Relaxed structures: Fm-3m NaBr(110) on I-42d AgGaS2(101)

4 cells of NaBr(110) on 3 of AgGaS2(101), with [1-11] along [1-3-1]; the film is strained by +3.3% and +0.2% in the plane and −1.5% along its normal. The learned potential PET-MAD placed the film on the substrate, for up to three pairs of terminations. DFT then relaxed up to 6 Å on each side of the interface, with the rest of the substrate held and the rest of the film rigid, and the same atoms of each slab alone.

The interface (30 Ag, 36 Br, 30 Ga, 36 Na and 60 S atoms), relaxed in r2SCAN+rVV10:
192
Lattice="8.6019 5.9002 0 -8.6019 5.9002 0 0 0 56" pbc="T T F"
S -4.865 5.686 6.9
S 0.87 5.686 6.9
S 6.604 5.686 6.9
Ag -3.048 4.28 7.36
Ag 2.686 4.28 7.36
Ag -0.181 10.181 7.36
Ag -0.281 1.109 8.144
Ag -3.148 7.009 8.144
Ag 2.586 7.009 8.144
S -1.318 3.369 8.674
S 4.417 3.369 8.674
S 1.549 9.27 8.674
Ga -5.654 5.209 8.938
Ga 0.08 5.209 8.938
Ga 5.815 5.209 8.938
S -6.923 6.991 9.665
S -1.188 6.991 9.665
S 4.547 6.991 9.665
Ga -2.871 2.936 10.318
Ga 2.863 2.936 10.318
Ga -0.004 8.836 10.318
S -4.309 4.65 10.735
S 1.426 4.65 10.735
S -1.441 10.55 10.735
Ag 0.019 0.664 11.539
Ag -2.848 6.564 11.539
Ag 2.886 6.564 11.539
S -1.651 2.476 12.182
S -4.518 8.376 12.182
S 1.216 8.376 12.182
Ag -5.735 4.3 12.808
Ag 0 4.3 12.808
Ag 5.735 4.3 12.808
S -7.168 6.229 13.624
S -1.434 6.229 13.624
S 4.301 6.229 13.624
Ga -2.867 2.046 14.061
Ga 2.867 2.046 14.061
Ga 0 7.947 14.061
S -4.084 3.87 14.688
S 1.651 3.87 14.688
S -1.216 9.77 14.688
Ga -2.867 5.693 15.314
Ga 2.867 5.693 15.314
Ga 0 11.593 15.314
S -1.434 1.511 15.751
S -4.301 7.411 15.751
S 1.434 7.411 15.751
Ag 0 3.44 16.567
Ag -2.867 9.34 16.567
Ag 2.867 9.34 16.567
S -7.386 5.263 17.194
S -1.651 5.263 17.194
S 4.084 5.263 17.194
Ag -5.735 7.087 17.82
Ag 0 7.087 17.82
Ag 5.735 7.087 17.82
S -4.301 3.115 18.637
S 1.434 3.115 18.637
S -1.434 9.015 18.637
Ga -2.867 4.833 19.073
Ga 2.867 4.833 19.073
Ga 0 10.733 19.073
S -4.084 6.657 19.7
S 1.651 6.657 19.7
S 7.386 6.657 19.7
Ga 0 2.58 20.326
Ga -2.867 8.48 20.326
Ga 2.867 8.48 20.326
S -1.434 4.298 20.763
S 4.301 4.298 20.763
S 1.434 10.198 20.763
Ag -5.735 6.227 21.579
Ag 0 6.227 21.579
Ag 5.735 6.227 21.579
S 1.216 2.15 22.206
S -1.651 8.05 22.206
S 4.084 8.05 22.206
Ag -2.867 3.973 22.832
Ag 2.867 3.973 22.832
Ag 0 9.873 22.832
S -4.301 5.902 23.648
S 1.434 5.902 23.648
S 7.168 5.902 23.648
Ga 0 1.72 24.085
Ga -2.867 7.62 24.085
Ga 2.867 7.62 24.085
S -1.217 3.543 24.711
S 4.518 3.543 24.711
S 1.651 9.443 24.711
Ga -5.735 5.367 25.338
Ga 0 5.367 25.338
Ga 5.735 5.367 25.338
S 1.446 1.193 25.792
S -1.414 7.102 25.779
S 4.277 7.052 25.797
Ag -2.892 3.086 26.57
Ag -0.001 9.076 26.624
Ag 2.977 3.077 26.691
S 1.228 4.904 27.198
S 6.891 4.933 27.224
S -4.452 4.988 27.175
Ag 0.105 0.717 27.892
Ag -2.751 6.748 27.902
Ag 3.076 6.529 27.988
S 1.642 8.587 28.504
S -1.415 2.678 28.6
S -4.261 8.604 28.83
Ga -5.628 4.486 29.04
Ga -0.054 4.51 29.018
Ga 5.782 4.47 29.168
S -1.177 6.314 29.85
S -6.969 6.142 29.865
S 4.521 6.177 30.05
Ga 0.094 8.174 30.101
Ga -2.938 2.234 30.204
Ga 2.615 2.233 30.227
S -1.035 10.065 30.497
S 1.236 3.904 30.742
S -4.116 4.076 30.705
Br 1.639 7.955 32.122
Na -1.874 5.139 32.404
Br -1.793 1.951 32.481
Na -6.128 4.92 32.509
Na 2.727 5.285 32.492
Br -5.559 7.811 32.721
Na 6.776 4.772 32.938
Br -1.902 7.838 33.145
Na 0.561 2.084 34.48
Br 0.459 4.948 34.622
Br -3.947 4.872 34.709
Br 4.618 5.093 34.733
Br 0.448 10.949 34.692
Na 0.332 7.903 34.756
Na 4.829 7.965 34.751
Na -3.861 7.87 34.99
Br -1.661 2.04 36.725
Na -1.703 4.988 36.681
Br 2.558 7.936 36.713
Br 2.542 2.04 36.791
Na -6.034 4.981 36.762
Na 2.505 4.99 36.757
Na 6.891 5.012 36.78
Br -1.711 7.96 36.928
Na 0.425 2.046 38.834
Br -3.876 4.996 38.834
Br 0.425 4.996 38.834
Br 4.726 4.996 38.834
Na -3.876 7.946 38.834
Na 0.425 7.946 38.834
Na 4.726 7.946 38.834
Br 0.425 10.896 38.834
Br -1.726 2.046 40.886
Br 2.575 2.046 40.886
Na -6.027 4.996 40.886
Na -1.726 4.996 40.886
Na 2.575 4.996 40.886
Na 6.876 4.996 40.886
Br -1.726 7.946 40.886
Br 2.575 7.946 40.886
Na 0.425 2.046 42.937
Br -3.876 4.996 42.937
Br 0.425 4.996 42.937
Br 4.726 4.996 42.937
Na -3.876 7.946 42.937
Na 0.425 7.946 42.937
Na 4.726 7.946 42.937
Br 0.425 10.896 42.937
Br -1.725 2.045 45.004
Br 2.576 2.045 45.004
Na -6.03 4.995 44.958
Na -1.729 4.995 44.958
Na 2.572 4.995 44.958
Na 6.873 4.995 44.958
Br -1.725 7.945 45.004
Br 2.576 7.945 45.004
Br -3.877 4.995 47.013
Br 0.425 4.995 47.013
Br 4.725 4.995 47.013
Br 0.424 10.895 47.013
Na 0.432 2.046 47.141
Na -3.869 7.946 47.141
Na 0.432 7.946 47.141
Na 4.733 7.946 47.141
Na -6.03 4.996 48.889
Na -1.729 4.996 48.889
Na 2.572 4.996 48.889
Na 6.873 4.996 48.889
Br -1.719 2.044 49.119
Br 2.582 2.044 49.119
Br -1.719 7.944 49.119
Br 2.582 7.944 49.119

The strained slab of Fm-3m NaBr(110) alone (36 Br and 36 Na atoms), relaxed in r2SCAN+rVV10:
72
Lattice="8.6019 5.9002 0 -8.6019 5.9002 0 0 0 30.24" pbc="T T F"
Br -1.719 2.044 6.883
Br 2.581 2.047 6.889
Br -1.72 7.944 6.888
Br 2.58 7.947 6.887
Na -6.026 5.001 7.112
Na -1.724 4.998 7.111
Na 2.576 5 7.111
Na 6.877 4.995 7.111
Na 0.428 2.046 8.855
Na -3.871 7.946 8.856
Na 0.431 7.947 8.858
Na 4.73 7.947 8.85
Br -3.874 4.996 8.994
Br 0.428 4.996 8.993
Br 4.729 4.996 8.993
Br 0.428 10.897 8.995
Br -1.72 2.047 11.008
Br 2.581 2.047 11.009
Br -1.719 7.947 11.007
Br 2.581 7.946 11.009
Na -6.022 4.997 11.053
Na -1.721 4.999 11.052
Na 2.581 4.996 11.052
Na 6.881 5.001 11.052
Na 0.43 2.049 13.072
Br -3.871 4.999 13.072
Br 0.43 4.999 13.072
Br 4.731 4.999 13.072
Na -3.871 7.949 13.072
Na 0.43 7.949 13.072
Na 4.731 7.949 13.072
Br 0.43 10.899 13.072
Br -1.72 2.049 15.124
Br 2.581 2.049 15.124
Na -6.021 4.999 15.124
Na -1.72 4.999 15.124
Na 2.581 4.999 15.124
Na 6.882 4.999 15.124
Br -1.72 7.949 15.124
Br 2.581 7.949 15.124
Na 0.43 2.049 17.175
Br -3.871 4.999 17.175
Br 0.43 4.999 17.175
Br 4.731 4.999 17.175
Na -3.871 7.949 17.175
Na 0.43 7.949 17.175
Na 4.731 7.949 17.175
Br 0.43 10.899 17.175
Br -1.72 2.048 19.242
Br 2.581 2.048 19.242
Na -6.024 4.998 19.196
Na -1.723 4.998 19.196
Na 2.577 4.998 19.196
Na 6.878 4.998 19.196
Br -1.72 7.948 19.242
Br 2.581 7.948 19.242
Br -3.871 4.998 21.251
Br 0.43 4.998 21.251
Br 4.731 4.998 21.251
Br 0.43 10.898 21.251
Na 0.438 2.049 21.379
Na -3.864 7.949 21.379
Na 0.438 7.95 21.379
Na 4.739 7.949 21.379
Na -6.024 4.999 23.127
Na -1.723 4.999 23.127
Na 2.578 4.999 23.127
Na 6.878 4.999 23.127
Br -1.714 2.047 23.357
Br 2.587 2.047 23.357
Br -1.714 7.947 23.357
Br 2.587 7.947 23.357

The interface (30 Ag, 36 Br, 30 Ga, 36 Na and 60 S atoms), relaxed in r2SCAN+rVV10:
192
Lattice="8.6019 5.9002 0 -8.6019 5.9002 0 0 0 56" pbc="T T F"
S -1.351 3.413 6.893
S 4.384 3.413 6.893
S 1.516 9.313 6.893
S 1.589 1.16 7.689
S -1.278 7.06 7.689
S 4.456 7.06 7.689
Ga -6.075 5.062 7.904
Ga -0.341 5.062 7.904
Ga 5.394 5.062 7.904
Ga -2.862 2.864 8.459
Ga 2.873 2.864 8.459
Ga 0.006 8.764 8.459
S -4.18 4.713 9.019
S 1.555 4.713 9.019
S -1.312 10.613 9.019
Ag 0.126 0.816 9.728
Ag -2.741 6.716 9.728
Ag 2.994 6.716 9.728
S -1.677 2.475 10.399
S -4.544 8.375 10.399
S 1.191 8.375 10.399
Ag -5.741 4.291 10.992
Ag -0.007 4.291 10.992
Ag 5.728 4.291 10.992
S -7.168 6.229 11.846
S -1.434 6.229 11.846
S 4.301 6.229 11.846
Ga -2.867 2.046 12.283
Ga 2.867 2.046 12.283
Ga 0 7.947 12.283
S -4.084 3.87 12.909
S 1.651 3.87 12.909
S -1.216 9.77 12.909
Ga -2.867 5.693 13.536
Ga 2.867 5.693 13.536
Ga 0 11.593 13.536
S -1.434 1.511 13.973
S -4.301 7.411 13.973
S 1.434 7.411 13.973
Ag 0 3.44 14.789
Ag -2.867 9.34 14.789
Ag 2.867 9.34 14.789
S -7.386 5.263 15.415
S -1.651 5.263 15.415
S 4.084 5.263 15.415
Ag -5.735 7.087 16.042
Ag 0 7.087 16.042
Ag 5.735 7.087 16.042
S -4.301 3.115 16.858
S 1.434 3.115 16.858
S -1.434 9.015 16.858
Ga -2.867 4.833 17.295
Ga 2.867 4.833 17.295
Ga 0 10.733 17.295
S -4.084 6.657 17.921
S 1.651 6.657 17.921
S 7.386 6.657 17.921
Ga 0 2.58 18.548
Ga -2.867 8.48 18.548
Ga 2.867 8.48 18.548
S -1.434 4.298 18.985
S 4.301 4.298 18.985
S 1.434 10.198 18.985
Ag -5.735 6.227 19.801
Ag 0 6.227 19.801
Ag 5.735 6.227 19.801
S 1.216 2.15 20.427
S -1.651 8.05 20.427
S 4.084 8.05 20.427
Ag -2.867 3.973 21.054
Ag 2.867 3.973 21.054
Ag 0 9.873 21.054
S -4.301 5.902 21.87
S 1.434 5.902 21.87
S 7.168 5.902 21.87
Ga 0 1.72 22.307
Ga -2.867 7.62 22.307
Ga 2.867 7.62 22.307
S -1.217 3.543 22.933
S 4.518 3.543 22.933
S 1.651 9.443 22.933
Ga -5.735 5.367 23.56
Ga 0 5.367 23.56
Ga 5.735 5.367 23.56
S 1.434 1.184 23.997
S -1.434 7.085 23.997
S 4.301 7.085 23.997
Ag -2.867 3.113 24.813
Ag 2.867 3.113 24.813
Ag 0 9.014 24.813
S -4.518 4.937 25.439
S 1.216 4.937 25.439
S 6.951 4.937 25.439
Ag 0.033 0.825 26.069
Ag -2.723 6.658 26.194
Ag 2.997 6.667 26.152
S -1.436 2.752 26.838
S 1.446 8.591 26.812
S -4.272 8.606 26.863
Ga -5.751 4.416 27.276
Ga 0.043 4.402 27.298
Ga 5.78 4.419 27.312
S -6.995 6.218 27.964
S 4.636 6.252 28.037
S -1.081 6.247 28.162
Ga 2.855 2.16 28.539
Ga -2.773 2.238 28.622
Ga 0.207 8.142 28.67
S -4.306 3.923 28.947
S 1.412 3.859 29.012
S -1.312 9.867 28.992
Ag 2.666 5.967 29.491
Ag -3.13 6.143 29.516
Ag -0.188 0.268 29.753
Ag -0.92 4.445 30.343
Ag -3.176 9.198 30.373
S -4.923 7.502 30.537
S 1.403 7.811 30.498
S -1.736 2.038 30.588
Ag 2.573 10.031 30.894
Na 4.77 7.786 32.511
Br 0.408 10.96 32.549
Na 0.315 2.089 32.626
Br 4.647 4.869 32.607
Br -3.995 4.805 32.761
Br 0.204 4.987 32.775
Na 0.234 7.928 32.872
Na -4.069 7.756 33.053
Na 2.478 4.944 34.63
Na 6.769 4.964 34.618
Br -1.828 1.951 34.72
Na -6.156 4.917 34.693
Br 2.494 7.872 34.666
Br 2.368 1.993 34.79
Na -1.868 4.871 34.754
Br -1.857 7.897 34.789
Na 4.602 7.879 36.743
Na 0.262 1.973 36.798
Br -4.013 4.944 36.798
Br 0.306 4.933 36.789
Br 4.601 4.932 36.756
Na -4.027 7.899 36.834
Na 0.339 7.865 36.791
Br 0.295 10.807 36.752
Br -1.855 1.979 38.835
Br 2.446 1.979 38.835
Na -6.156 4.929 38.835
Na -1.855 4.929 38.835
Na 2.446 4.929 38.835
Na 6.747 4.929 38.835
Br -1.855 7.879 38.835
Br 2.446 7.879 38.835
Na 0.295 1.979 40.886
Br -4.006 4.929 40.886
Br 0.295 4.929 40.886
Br 4.596 4.929 40.886
Na -4.006 7.879 40.886
Na 0.295 7.879 40.886
Na 4.596 7.879 40.886
Br 0.295 10.829 40.886
Br -1.855 1.979 42.938
Br 2.446 1.979 42.938
Na -6.156 4.929 42.938
Na -1.855 4.929 42.938
Na 2.446 4.929 42.938
Na 6.747 4.929 42.938
Br -1.855 7.879 42.938
Br 2.446 7.879 42.938
Na 0.292 1.978 44.959
Br -4.005 4.928 45.005
Br 0.295 4.928 45.005
Br 4.596 4.928 45.005
Na -4.009 7.878 44.959
Na 0.292 7.878 44.959
Na 4.593 7.878 44.959
Br 0.296 10.828 45.005
Br -1.856 1.978 47.014
Br 2.445 1.978 47.014
Br -1.856 7.878 47.014
Br 2.445 7.878 47.014
Na -6.149 4.929 47.142
Na -1.848 4.929 47.142
Na 2.453 4.929 47.142
Na 6.754 4.929 47.142
Na 0.292 1.979 48.89
Na -4.009 7.879 48.89
Na 0.292 7.879 48.89
Na 4.593 7.879 48.89
Br -3.999 4.927 49.12
Br 0.302 4.927 49.12
Br 4.603 4.927 49.12
Br 0.302 10.828 49.12
